Relaxed structures from a DFT study of N on O's site next to P on Si's site in SiO2 (P3221)

They can include metastable forms and reference structures, such as a clean host or a free molecule. Learned potentials proposed many of the starting structures, and made any amorphous part.

A periodic cell (NO95PSi47, charge +1, net moment 1 μB), relaxed in HSE06:
144
Lattice="-12.4556 4.3147 0 -2.4911 -12.9442 0 7.4733 4.3147 10.9336" pbc="T T T"
Si -6.18 -10.684 0.003
Si -3.695 -6.355 0.005
Si -1.215 -2.075 0.011
Si -8.67 2.245 0.005
O -4.754 -10.418 0.7
O -12.223 -6.111 0.71
O -7.237 -6.123 0.697
O -2.274 -6.063 0.734
O -9.721 -1.791 0.701
O -4.732 -1.807 0.664
O -12.252 2.5 0.746
O -7.263 2.507 0.732
O -2.259 -11.169 1.095
O -9.731 -6.846 1.11
O -4.745 -6.827 1.13
O -2.259 -2.559 1.14
O -12.21 -2.457 1.131
O -7.223 -2.493 1.111
O -9.753 1.752 1.118
O -4.756 1.798 1.119
Si -3.672 -10.866 1.806
Si -11.15 -6.579 1.817
Si -6.179 -6.579 1.824
Si -1.183 -6.537 1.802
Si -8.647 -2.255 1.815
Si -3.698 -2.26 1.809
Si -11.144 2.1 1.82
Si -6.175 2.051 1.835
O -11.641 -7.94 2.53
O -6.656 -7.945 2.528
O -9.126 -3.629 2.508
O -4.191 -3.607 2.538
O -6.647 0.68 2.538
O -1.667 0.733 2.547
O -1.632 -7.825 2.623
O 0.785 -3.619 2.574
O -3.501 -9.678 2.882
O -11.015 -5.414 2.928
O -6.062 -5.416 2.936
O -1.024 -5.284 2.905
O -8.54 -1.104 2.945
O -3.554 -1.081 2.9
O -6.047 3.209 2.947
O 1.447 -1.117 2.971
Si -7.588 -8.639 3.647
Si -10.058 -4.324 3.621
Si -5.132 -4.312 3.643
P -0.119 -4.277 3.616
Si -2.61 0.001 3.624
Si -2.603 -8.603 3.665
Si -7.587 -0.008 3.651
Si -10.064 4.322 3.666
O -1.049 -3.285 4.314
O -10.993 -3.189 4.31
O -8.535 1.097 4.345
O -8.518 -7.532 4.358
O -3.568 -7.531 4.373
O -6.072 -3.218 4.356
O -3.534 1.061 4.395
O 1.44 1.098 4.362
O -4.182 -5.003 4.75
N 0.859 -4.889 4.745
O -1.645 -0.764 4.682
O -1.675 -9.323 4.765
O -9.15 -5.008 4.758
O -6.667 -0.701 4.779
O -9.134 3.619 4.773
O -4.158 3.598 4.751
Si -8.66 -6.372 5.467
Si -3.708 -6.36 5.472
Si 1.342 -6.407 5.471
Si -6.175 -2.066 5.478
Si -1.18 -2.066 5.47
Si -3.671 2.249 5.48
Si -8.643 2.251 5.469
Si 1.306 2.261 5.476
O 0.258 -1.858 6.127
O -7.241 -6.089 6.173
O -2.275 -6.072 6.157
O -9.713 -1.831 6.193
O -4.736 -1.823 6.164
O -7.216 2.505 6.163
O -2.241 2.525 6.166
O 2.73 2.534 6.173
O 0.198 -6.772 6.526
O -2.256 -2.566 6.541
O -4.755 -6.819 6.602
O -7.22 -2.523 6.617
O 2.749 -2.53 6.59
O -4.727 1.798 6.61
O 0.241 1.791 6.591
O -7.238 6.112 6.583
Si -6.185 -6.56 7.295
Si -1.22 -6.546 7.278
Si -8.639 -2.268 7.327
Si -3.674 -2.284 7.283
Si 1.323 -2.275 7.283
Si -6.161 2.051 7.296
Si -1.183 2.062 7.291
Si 3.796 2.06 7.289
O -1.683 -7.92 7.969
O 3.326 -7.942 8.032
O -4.139 -3.647 8.001
O 0.824 -3.631 7.989
O -6.65 0.688 7.999
O -1.676 0.701 7.997
O 3.304 0.697 7.99
O -4.183 5.015 7.984
O -6.05 -5.413 8.42
O -1.062 -5.405 8.398
O 3.926 -5.409 8.424
O -3.512 -1.121 8.383
O 1.423 -1.096 8.373
O -6.046 3.207 8.416
O -1.054 3.22 8.405
O 3.929 3.216 8.406
Si 2.369 -8.634 9.131
Si -5.098 -4.318 9.115
Si -0.118 -4.31 9.112
Si -7.582 0.007 9.123
Si -2.603 -0.006 9.11
Si 2.358 0.004 9.095
Si -5.102 4.312 9.104
Si -0.112 4.323 9.099
O 1.426 -7.527 9.82
O -6.026 -3.194 9.796
O -1.06 -3.204 9.799
O 3.948 -3.197 9.833
O -3.558 1.082 9.827
O 1.411 1.101 9.795
O -6.035 5.406 9.831
O -1.053 5.418 9.814
O 0.807 -5.007 10.229
O -6.65 -0.679 10.246
O -1.673 -0.69 10.233
O 3.284 -0.69 10.222
O -4.148 3.625 10.212
O 0.836 3.634 10.205
O -4.197 -5.019 10.258
O 5.776 3.609 10.26
Si -6.167 -2.056 10.927
Si -1.19 -2.06 10.93
Si -3.662 2.263 10.916
Si 1.306 2.264 10.908

A periodic cell (NO95PSi47), relaxed in HSE06:
144
Lattice="-12.4556 4.3147 0 -2.4911 -12.9442 0 7.4733 4.3147 10.9336" pbc="T T T"
Si -6.174 -10.683 0.003
Si -8.662 -6.378 0.009
Si -3.689 -6.364 -0.001
Si -8.679 2.251 0.018
O -4.75 -10.418 0.706
O -12.22 -6.096 0.712
O -7.24 -6.117 0.716
O -2.273 -6.069 0.718
O -9.719 -1.806 0.683
O -4.763 -1.804 0.7
O -12.249 2.531 0.726
O -7.264 2.509 0.737
O -2.254 -11.165 1.083
O -9.735 -6.838 1.122
O -4.746 -6.836 1.12
O -7.243 -2.551 1.108
O -12.221 -2.45 1.122
O -2.277 -2.54 1.094
O -9.764 1.787 1.128
O -4.753 1.807 1.12
Si -3.659 -10.86 1.806
Si -11.156 -6.569 1.83
Si -6.169 -6.577 1.83
Si -1.179 -6.481 1.823
Si -8.664 -2.269 1.814
Si -3.688 -2.254 1.812
Si -11.177 2.079 1.832
Si -6.173 2.056 1.836
O -11.657 -7.938 2.521
O -6.651 -7.94 2.537
O -9.168 -3.62 2.525
O -4.169 -3.602 2.547
O 0.767 -3.617 2.535
O -6.632 0.685 2.542
O -1.63 -7.795 2.621
O -1.65 0.744 2.557
O -3.481 -9.664 2.872
O -6.027 -5.421 2.944
O -1.055 -5.223 2.868
O -8.517 -1.101 2.914
O -3.527 -1.075 2.901
O -6.041 3.216 2.948
O -11.023 -5.422 2.952
O 1.419 -1.105 2.963
Si -7.585 -0.011 3.643
Si -2.599 0.015 3.634
Si -7.588 -8.631 3.653
Si -2.584 -8.585 3.656
Si -10.095 -4.305 3.658
Si -5.098 -4.316 3.656
P -0.078 -4.296 3.67
Si -10.084 4.318 3.653
O -1.038 -3.167 4.187
O -8.521 1.1 4.336
O -8.522 -7.53 4.363
O -3.568 -7.538 4.379
O -11.03 -3.221 4.371
O -6.049 -3.231 4.368
O -3.548 1.091 4.362
O 1.432 1.101 4.36
O -1.666 -0.706 4.739
O -1.664 -9.318 4.756
O -9.137 -5.006 4.752
O -4.147 -5.006 4.762
N 0.751 -4.929 4.763
O -6.661 -0.709 4.765
O -9.143 3.617 4.756
O -4.16 3.614 4.764
Si -1.178 -2.078 5.413
Si -8.655 -6.361 5.467
Si -3.671 -6.366 5.484
Si 1.279 -6.329 5.456
Si -6.18 -2.069 5.48
Si -8.655 2.25 5.457
Si -3.678 2.253 5.473
Si 1.308 2.266 5.469
O 0.238 -1.851 6.127
O -7.228 -6.091 6.166
O -2.239 -6.12 6.17
O -9.731 -1.799 6.168
O -4.748 -1.814 6.175
O -7.229 2.515 6.157
O -2.251 2.514 6.169
O 2.735 2.519 6.167
O -2.262 -2.59 6.488
O 0.26 -6.865 6.613
O -4.738 -6.812 6.605
O -7.24 -2.519 6.604
O 2.741 -2.522 6.581
O -4.741 1.793 6.594
O 0.241 1.811 6.59
O -7.227 6.125 6.591
Si -6.171 -6.557 7.289
Si -1.165 -6.574 7.289
Si -8.677 -2.252 7.287
Si -3.654 -2.293 7.257
Si 1.308 -2.271 7.266
Si -6.172 2.057 7.284
Si -1.184 2.07 7.294
Si 3.8 2.064 7.288
O -1.677 -7.92 8.016
O 3.308 -7.93 8.006
O -4.129 -3.649 7.987
O 0.831 -3.609 8.015
O -6.659 0.695 7.99
O -1.661 0.712 8.014
O 3.32 0.697 7.991
O -4.172 5.017 7.974
O 1.42 -1.078 8.349
O -6.04 -5.409 8.415
O -1.052 -5.405 8.399
O 3.922 -5.412 8.411
O -3.477 -1.133 8.364
O -6.044 3.218 8.396
O -1.066 3.234 8.401
O 3.919 3.217 8.408
Si 2.366 -8.624 9.111
Si -5.082 -4.316 9.106
Si -0.114 -4.312 9.113
Si -7.589 0 9.109
Si -2.594 -0.012 9.111
Si 2.362 0.002 9.085
Si -5.093 4.313 9.092
Si -0.124 4.324 9.12
O 1.429 -7.531 9.829
O -6.004 -3.191 9.792
O -1.058 -3.215 9.823
O 3.943 -3.209 9.828
O -3.564 1.061 9.83
O 1.426 1.104 9.794
O -6.019 5.409 9.821
O -1.071 5.412 9.838
O -4.175 -5.013 10.244
O 0.817 -5.005 10.232
O -6.645 -0.683 10.225
O -1.665 -0.697 10.236
O 3.277 -0.704 10.211
O -4.138 3.608 10.184
O 0.799 3.616 10.236
O 5.792 3.616 10.224
Si -6.158 -2.051 10.92
Si 1.289 2.246 10.925
Si -3.67 2.253 10.915
Si 6.27 2.253 10.927

A periodic cell (NO95PSi47, charge +1, net moment 1 μB), relaxed in DD-r2SCAN (41.7% exact exchange):
144
Lattice="-12.2604 4.2471 0 -2.4521 -12.7414 0 7.3562 4.2471 10.7833" pbc="T T T"
Si -6.068 -10.491 0
Si -3.624 -6.232 0.003
Si -1.183 -2.016 0.01
Si -8.52 2.235 0.005
O -4.628 -10.25 0.649
O -7.075 -6.023 0.649
O -4.611 -1.78 0.616
O -11.979 -6.014 0.66
O -2.19 -5.964 0.683
O -9.52 -1.759 0.654
O -12.01 2.467 0.692
O -7.097 2.473 0.681
O -2.173 -10.991 1.123
O -9.527 -6.744 1.132
O -7.062 -2.456 1.135
O -9.55 1.73 1.143
O -4.63 1.768 1.141
O -4.623 -6.722 1.151
O -2.175 -2.518 1.163
O -11.971 -2.421 1.154
Si -3.603 -10.72 1.781
Si -10.959 -6.502 1.792
Si -6.069 -6.499 1.798
Si -1.151 -6.456 1.776
Si -3.627 -2.251 1.783
Si -8.498 -2.241 1.791
Si -10.956 2.05 1.796
Si -6.063 1.996 1.808
O -9.007 -3.611 2.438
O -11.482 -7.86 2.456
O -6.575 -7.864 2.453
O -1.636 -7.747 2.545
O -4.145 -3.6 2.459
O 0.75 -3.596 2.501
O -6.565 0.627 2.463
O -1.669 0.672 2.464
O -3.479 -9.574 2.891
O -10.863 -5.374 2.927
O -5.991 -5.375 2.936
O -1.031 -5.239 2.904
O -8.433 -1.124 2.941
O -3.529 -1.111 2.902
O -5.974 3.115 2.947
O 1.394 -1.134 2.968
Si -7.495 -8.503 3.597
Si -2.594 -8.469 3.618
Si -9.925 -4.259 3.574
Si -5.077 -4.246 3.592
P -0.142 -4.205 3.563
Si -7.493 -0.006 3.6
Si -2.601 0 3.572
Si -9.935 4.257 3.615
O -1.052 -3.192 4.221
O -10.847 -3.11 4.222
O -8.425 1.123 4.246
O -8.412 -7.374 4.259
O -3.541 -7.369 4.277
O -5.999 -3.124 4.253
O -3.509 1.093 4.288
O 1.392 1.126 4.265
O -1.673 -9.13 4.743
O -9.022 -4.887 4.73
O -4.138 -4.878 4.726
N 0.836 -4.775 4.705
O -1.647 -0.705 4.66
O -9.015 3.606 4.746
O -4.113 3.591 4.727
O -6.585 -0.647 4.751
Si -8.508 -6.25 5.393
Si 1.339 -6.293 5.4
Si -3.634 -6.234 5.401
Si -6.063 -2.01 5.4
Si -1.149 -2.01 5.397
Si -8.495 2.24 5.394
Si -3.6 2.24 5.403
Si 1.3 2.251 5.402
O -7.074 -5.999 6.049
O -2.183 -5.975 6.028
O -4.614 -1.79 6.038
O 0.297 -1.819 6.01
O -7.058 2.469 6.044
O -2.156 2.482 6.042
O 2.738 2.498 6.049
O -9.506 -1.803 6.068
O 0.248 -6.671 6.486
O -2.174 -2.529 6.489
O 2.75 -2.493 6.533
O 0.289 1.763 6.542
O -7.073 6.017 6.533
O -4.625 -6.707 6.558
O -7.054 -2.489 6.562
O -4.606 1.77 6.555
Si -6.071 -6.48 7.198
Si -1.186 -6.468 7.179
Si -8.485 -2.259 7.225
Si -3.605 -2.27 7.182
Si 1.313 -2.263 7.182
Si -6.05 1.997 7.196
Si -1.151 2.006 7.192
Si 3.751 2.006 7.189
O -1.685 -7.837 7.821
O 0.785 -3.619 7.836
O -1.669 0.644 7.848
O 3.23 0.645 7.841
O -4.134 4.893 7.84
O 3.255 -7.862 7.882
O -4.102 -3.63 7.853
O -6.563 0.636 7.854
O -5.986 -5.367 8.344
O -1.075 -5.361 8.323
O 3.846 -5.367 8.344
O -3.486 -1.142 8.308
O 1.377 -1.122 8.298
O -5.974 3.119 8.338
O -1.067 3.128 8.329
O 3.84 3.126 8.329
Si 2.305 -8.497 9.004
Si -5.048 -4.249 8.991
Si -0.144 -4.242 8.985
Si -7.487 0.007 8.998
Si -2.589 -0.005 8.985
Si 2.294 0.004 8.97
Si -5.048 4.248 8.98
Si -0.14 4.255 8.975
O 1.379 -7.363 9.642
O -5.959 -3.103 9.626
O -1.068 -3.109 9.623
O 1.362 1.124 9.624
O -1.065 5.373 9.644
O 3.859 -3.107 9.657
O -3.526 1.11 9.653
O -5.969 5.367 9.654
O 0.772 -4.882 10.126
O -6.567 -0.625 10.146
O -1.671 -0.636 10.132
O 3.211 -0.635 10.119
O -4.11 3.614 10.116
O 0.8 3.619 10.102
O -4.152 -4.897 10.153
O 5.659 3.598 10.16
Si -6.056 -1.999 10.779
Si -1.157 -2.003 10.779
Si -3.592 2.253 10.767
Si 1.298 2.251 10.758

A periodic cell (NO95PSi47), relaxed in DD-r2SCAN (41.7% exact exchange):
144
Lattice="-12.2604 4.2471 0 -2.4521 -12.7414 0 7.3562 4.2471 10.7833" pbc="T T T"
Si -6.065 -10.491 0.002
Si -8.513 -6.255 0.007
Si -3.616 -6.238 0.001
Si -8.53 2.236 0.016
O -9.521 -1.772 0.638
O -4.637 -1.782 0.647
O -4.626 -10.255 0.654
O -11.977 -6.001 0.662
O -7.077 -6.021 0.665
O -2.188 -5.963 0.673
O -12.007 2.498 0.671
O -7.103 2.469 0.689
O -2.168 -10.986 1.117
O -9.532 -6.736 1.145
O -4.622 -6.728 1.145
O -7.082 -2.509 1.129
O -2.188 -2.5 1.127
O -11.981 -2.414 1.148
O -9.565 1.75 1.146
O -4.629 1.774 1.143
Si -3.594 -10.716 1.784
Si -10.966 -6.491 1.804
Si -6.059 -6.497 1.804
Si -1.148 -6.404 1.801
Si -8.515 -2.255 1.79
Si -3.619 -2.246 1.788
Si -10.99 2.025 1.803
Si -6.062 1.998 1.811
O -11.494 -7.856 2.45
O -6.569 -7.859 2.463
O -1.637 -7.725 2.537
O -9.046 -3.605 2.452
O -4.126 -3.596 2.473
O 0.714 -3.595 2.455
O -6.549 0.628 2.469
O -1.654 0.68 2.476
O -3.468 -9.562 2.884
O -10.875 -5.378 2.947
O -5.963 -5.377 2.943
O -1.058 -5.194 2.886
O -8.411 -1.124 2.916
O -3.51 -1.103 2.903
O -5.97 3.122 2.946
O 1.374 -1.128 2.957
Si -7.496 -8.496 3.602
Si -2.579 -8.453 3.608
Si -9.963 -4.238 3.606
Si -5.05 -4.248 3.606
P -0.097 -4.224 3.623
Si -7.493 -0.009 3.595
Si -2.591 0.009 3.584
Si -9.953 4.251 3.602
O -1.042 -3.089 4.107
O -8.411 1.13 4.235
O -8.415 -7.371 4.263
O -3.541 -7.372 4.281
O -10.885 -3.129 4.269
O -5.983 -3.134 4.265
O -3.517 1.114 4.266
O 1.382 1.127 4.257
O -1.666 -9.128 4.733
O -9.017 -4.884 4.726
O -4.115 -4.882 4.742
N 0.744 -4.795 4.73
O -6.583 -0.652 4.744
O -1.667 -0.664 4.708
O -9.025 3.606 4.732
O -4.117 3.601 4.737
Si -1.146 -2.028 5.344
Si -8.507 -6.239 5.391
Si -3.607 -6.242 5.412
Si 1.278 -6.202 5.378
Si -6.071 -2.013 5.405
Si -8.507 2.24 5.382
Si -3.607 2.241 5.399
Si 1.299 2.253 5.393
O -7.069 -5.995 6.044
O -2.163 -6.019 6.049
O -9.525 -1.777 6.044
O -4.626 -1.784 6.049
O 0.278 -1.809 6.012
O -7.07 2.479 6.038
O -2.167 2.476 6.047
O 2.739 2.48 6.041
O -2.18 -2.555 6.442
O 0.301 -6.747 6.549
O 2.743 -2.486 6.525
O -4.62 1.766 6.543
O 0.285 1.776 6.536
O -7.067 6.026 6.537
O -4.62 -6.711 6.556
O -7.075 -2.486 6.554
Si -6.065 -6.479 7.191
Si -1.134 -6.492 7.186
Si -3.588 -2.28 7.16
Si 1.299 -2.262 7.165
Si -8.524 -2.243 7.189
Si -6.063 2.001 7.186
Si -1.151 2.012 7.193
Si 3.752 2.009 7.186
O -4.096 -3.633 7.843
O -6.576 0.64 7.844
O 3.244 0.644 7.843
O -4.134 4.894 7.828
O 3.237 -7.852 7.862
O -1.669 -7.842 7.86
O 0.795 -3.6 7.864
O -1.659 0.655 7.862
O -5.977 -5.367 8.339
O -1.062 -5.365 8.326
O 3.835 -5.368 8.333
O -3.454 -1.156 8.292
O 1.376 -1.109 8.277
O -5.978 3.125 8.324
O -1.071 3.138 8.324
O 3.829 3.128 8.327
Si 2.298 -8.488 8.986
Si -5.035 -4.251 8.985
Si -0.14 -4.245 8.988
Si -7.497 0 8.985
Si -2.582 -0.012 8.986
Si 2.297 0.001 8.961
Si -5.045 4.247 8.971
Si -0.143 4.255 8.991
O 1.376 -7.367 9.65
O -5.942 -3.106 9.627
O -1.069 -3.122 9.645
O 1.373 1.125 9.62
O -5.958 5.369 9.646
O 3.857 -3.116 9.656
O -3.533 1.089 9.657
O -1.075 5.367 9.66
O -4.134 -4.895 10.142
O 0.778 -4.881 10.134
O -6.565 -0.633 10.124
O -1.664 -0.643 10.135
O 3.205 -0.646 10.112
O -4.101 3.6 10.089
O 0.771 3.602 10.131
O 5.667 3.604 10.129
Si -6.049 -1.997 10.773
Si -3.601 2.244 10.767
Si 1.283 2.233 10.772
Si 6.182 2.244 10.778

A periodic cell (NO95PSi47, charge +1, net moment 1 μB), relaxed in r2SCAN:
144
Lattice="-12.2978 4.2601 0 -2.4596 -12.7802 0 7.3787 4.2601 10.8319" pbc="T T T"
Si -3.629 -6.242 0.002
Si -1.182 -2.01 0.01
Si -8.539 2.252 0.005
O -4.615 -10.271 0.627
O -11.988 -6.023 0.639
O -7.069 -6.028 0.629
O -9.521 -1.751 0.633
O -4.599 -1.775 0.598
O -2.167 -5.976 0.66
O -12.02 2.484 0.673
O -7.091 2.491 0.66
O -2.152 -11.032 1.156
O -9.528 -6.776 1.159
O -4.61 -6.752 1.178
O -7.057 -2.474 1.164
O -2.155 -2.532 1.191
O -11.977 -2.44 1.185
O -9.552 1.721 1.17
O -4.616 1.762 1.166
Si -3.61 -10.765 1.79
Si -10.987 -6.533 1.799
Si -6.081 -6.529 1.806
Si -1.148 -6.491 1.783
Si -8.519 -2.256 1.8
Si -3.634 -2.27 1.791
Si -10.982 2.044 1.806
Si -6.074 1.991 1.815
O -11.522 -7.915 2.443
O -6.599 -7.917 2.44
O -9.042 -3.648 2.426
O -4.162 -3.644 2.445
O -1.682 0.64 2.447
O -1.647 -7.81 2.528
O 0.742 -3.641 2.484
O -6.588 0.6 2.45
O -3.521 -9.627 2.934
O -1.064 -5.279 2.943
O -3.566 -1.137 2.942
O -10.918 -5.411 2.963
O -6.033 -5.411 2.973
O 1.377 -1.159 3.007
O -8.481 -1.144 2.977
O -6.012 3.105 2.982
Si -7.529 -8.528 3.613
Si -2.617 -8.498 3.634
Si -9.968 -4.274 3.59
Si -5.105 -4.258 3.607
P -0.149 -4.23 3.587
Si -7.527 -0.005 3.617
Si -2.624 -0.002 3.587
Si -9.977 4.269 3.632
O -1.075 -3.189 4.228
O -10.907 -3.105 4.22
O -6.039 -3.111 4.246
O -8.47 1.148 4.243
O -8.461 -7.379 4.253
O -3.574 -7.37 4.27
O -3.544 1.115 4.283
O 1.373 1.149 4.258
N 0.844 -4.765 4.74
O -1.656 -0.68 4.704
O -1.686 -9.13 4.79
O -9.054 -4.874 4.774
O -4.159 -4.862 4.772
O -6.609 -0.618 4.797
O -9.046 3.647 4.792
O -4.128 3.633 4.772
Si -8.528 -6.26 5.416
Si 1.351 -6.292 5.416
Si -3.641 -6.242 5.424
Si -6.074 -2.004 5.423
Si -1.144 -2.004 5.428
Si -8.514 2.259 5.419
Si -3.604 2.258 5.427
Si 1.309 2.268 5.426
O -2.166 -5.982 6.033
O -4.599 -1.784 6.041
O 0.326 -1.805 6.021
O -2.134 2.498 6.044
O -7.068 -6.008 6.053
O -9.504 -1.799 6.067
O -7.051 2.489 6.051
O 2.773 2.516 6.052
O 0.277 -6.688 6.538
O -2.153 -2.546 6.547
O -4.612 -6.741 6.609
O -7.045 -2.509 6.612
O 2.786 -2.51 6.586
O -4.592 1.767 6.607
O 0.318 1.755 6.594
O -7.067 6.024 6.585
Si -6.084 -6.512 7.23
Si -1.186 -6.493 7.211
Si -3.612 -2.285 7.217
Si 1.325 -2.279 7.217
Si -6.062 1.994 7.23
Si -1.147 2.001 7.223
Si 3.768 2.002 7.221
Si -8.503 -2.277 7.254
O -1.689 -7.888 7.834
O 0.782 -3.659 7.847
O -9.037 -3.656 7.891
O -4.121 -3.667 7.87
O -6.586 0.609 7.867
O -1.679 0.617 7.86
O 3.235 0.618 7.853
O -4.151 4.879 7.854
O -6.026 -5.402 8.404
O -1.105 -5.392 8.385
O 3.836 -5.402 8.401
O -3.523 -1.16 8.37
O 1.361 -1.146 8.364
O -6.014 3.109 8.4
O -1.09 3.121 8.386
O 3.829 3.118 8.389
Si 2.301 -8.522 9.043
Si -5.077 -4.262 9.033
Si -0.158 -4.253 9.025
Si -7.523 0.007 9.037
Si -2.61 -0.003 9.026
Si 2.291 0.004 9.013
Si -5.077 4.262 9.022
Si -0.15 4.269 9.014
O -6.004 -3.096 9.65
O -1.092 -3.096 9.643
O 1.344 1.145 9.647
O 1.363 -7.365 9.658
O 3.846 -3.1 9.675
O -3.559 1.135 9.673
O -6.012 5.404 9.674
O -1.09 5.408 9.662
O -4.171 -4.884 10.223
O 0.768 -4.868 10.194
O -6.593 -0.599 10.215
O -1.682 -0.608 10.202
O 3.22 -0.606 10.189
O 5.674 3.64 10.227
O -4.13 3.657 10.189
O 0.798 3.659 10.17
Si 1.299 -6.252 10.83
Si -6.069 -1.995 10.829
Si -1.154 -1.997 10.827
Si -3.597 2.273 10.817
Si 1.307 2.268 10.808

A periodic cell (NO95PSi47), relaxed in r2SCAN:
144
Lattice="-12.2978 4.2601 0 -2.4596 -12.7802 0 7.3787 4.2601 10.8319" pbc="T T T"
Si -6.079 -10.514 0.002
Si -8.533 -6.264 0.006
Si -3.62 -6.246 0.001
Si -8.55 2.253 0.014
O -4.613 -10.278 0.633
O -11.985 -6.011 0.64
O -7.07 -6.029 0.643
O -9.522 -1.766 0.62
O -4.622 -1.774 0.626
O -12.014 2.52 0.649
O -2.165 -5.972 0.652
O -7.097 2.489 0.667
O -2.147 -11.029 1.149
O -9.532 -6.767 1.173
O -4.608 -6.76 1.173
O -7.075 -2.523 1.159
O -2.166 -2.515 1.155
O -11.988 -2.432 1.179
O -9.567 1.741 1.171
O -4.616 1.765 1.17
Si -3.601 -10.763 1.794
Si -10.993 -6.521 1.811
Si -6.071 -6.528 1.811
Si -1.145 -6.438 1.81
Si -8.535 -2.272 1.799
Si -3.624 -2.264 1.796
Si -11.017 2.021 1.809
Si -6.075 1.992 1.817
O -11.533 -7.909 2.438
O -6.594 -7.913 2.449
O -9.077 -3.647 2.439
O 0.706 -3.636 2.435
O -1.649 -7.786 2.52
O -4.144 -3.639 2.456
O -6.578 0.601 2.455
O -1.665 0.647 2.462
O -3.508 -9.616 2.926
O -1.087 -5.235 2.929
O -3.547 -1.129 2.945
O -10.931 -5.413 2.982
O -6.006 -5.413 2.979
O 1.359 -1.152 2.993
O -8.462 -1.147 2.956
O -6.01 3.112 2.982
Si -7.53 -8.523 3.617
Si -2.602 -8.482 3.625
Si -10.006 -4.25 3.621
Si -5.078 -4.261 3.62
P -0.104 -4.239 3.645
Si -7.529 -0.009 3.612
Si -2.613 0.007 3.601
Si -9.994 4.263 3.618
O -1.062 -3.079 4.108
O -8.459 1.152 4.233
O -8.464 -7.375 4.256
O -3.574 -7.375 4.276
O -10.942 -3.118 4.262
O -6.023 -3.123 4.257
O -3.551 1.137 4.261
O 1.363 1.147 4.252
O -1.677 -9.129 4.779
O -9.051 -4.87 4.771
O -4.133 -4.867 4.785
N 0.752 -4.777 4.776
O -6.606 -0.623 4.788
O -1.678 -0.638 4.755
O -9.056 3.646 4.777
O -4.134 3.642 4.781
Si -8.528 -6.248 5.414
Si -3.613 -6.249 5.436
Si 1.29 -6.208 5.4
Si -6.082 -2.007 5.427
Si -1.142 -2.022 5.373
Si -8.527 2.258 5.408
Si -3.611 2.26 5.423
Si 1.309 2.269 5.417
O -7.064 -6.004 6.047
O -9.524 -1.774 6.046
O 0.306 -1.796 6.024
O -7.064 2.496 6.045
O -2.144 2.495 6.049
O 2.774 2.497 6.044
O -2.144 -6.026 6.053
O -4.611 -1.777 6.051
O -2.159 -2.575 6.497
O 0.328 -6.774 6.597
O -4.608 -6.741 6.608
O -7.067 -2.504 6.605
O 2.778 -2.502 6.58
O -4.605 1.763 6.596
O 0.314 1.768 6.589
O -7.062 6.031 6.588
Si -6.079 -6.509 7.223
Si -1.131 -6.522 7.217
Si -8.542 -2.261 7.22
Si -3.594 -2.296 7.194
Si 1.31 -2.278 7.202
Si -6.074 1.997 7.22
Si -1.148 2.007 7.224
Si 3.77 2.004 7.218
O -4.15 4.88 7.841
O -1.677 -7.897 7.869
O 3.245 -7.905 7.873
O -4.117 -3.671 7.857
O 0.794 -3.642 7.877
O -6.596 0.613 7.858
O -1.67 0.627 7.872
O 3.249 0.617 7.856
O 1.359 -1.133 8.345
O -6.02 -5.402 8.399
O -1.088 -5.402 8.386
O 3.826 -5.403 8.392
O -3.491 -1.176 8.355
O -6.017 3.116 8.386
O -1.096 3.129 8.384
O 3.819 3.119 8.386
Si 2.294 -8.513 9.025
Si -5.066 -4.263 9.026
Si -0.153 -4.259 9.029
Si -7.532 0.001 9.026
Si -2.602 -0.011 9.027
Si 2.293 0.002 9.005
Si -5.072 4.262 9.012
Si -0.155 4.269 9.028
O -5.988 -3.097 9.648
O 1.355 1.149 9.643
O 1.357 -7.369 9.667
O -1.096 -3.113 9.664
O 3.845 -3.105 9.673
O -3.565 1.113 9.679
O -6 5.407 9.665
O -1.1 5.405 9.676
O -4.154 -4.88 10.21
O 0.774 -4.867 10.205
O -6.593 -0.605 10.196
O -1.673 -0.615 10.202
O 3.212 -0.616 10.185
O -4.119 3.643 10.161
O 0.769 3.644 10.199
O 5.679 3.647 10.198
Si -6.063 -1.992 10.823
Si -3.605 2.263 10.818
Si 1.294 2.253 10.822
Si 6.208 2.264 10.827
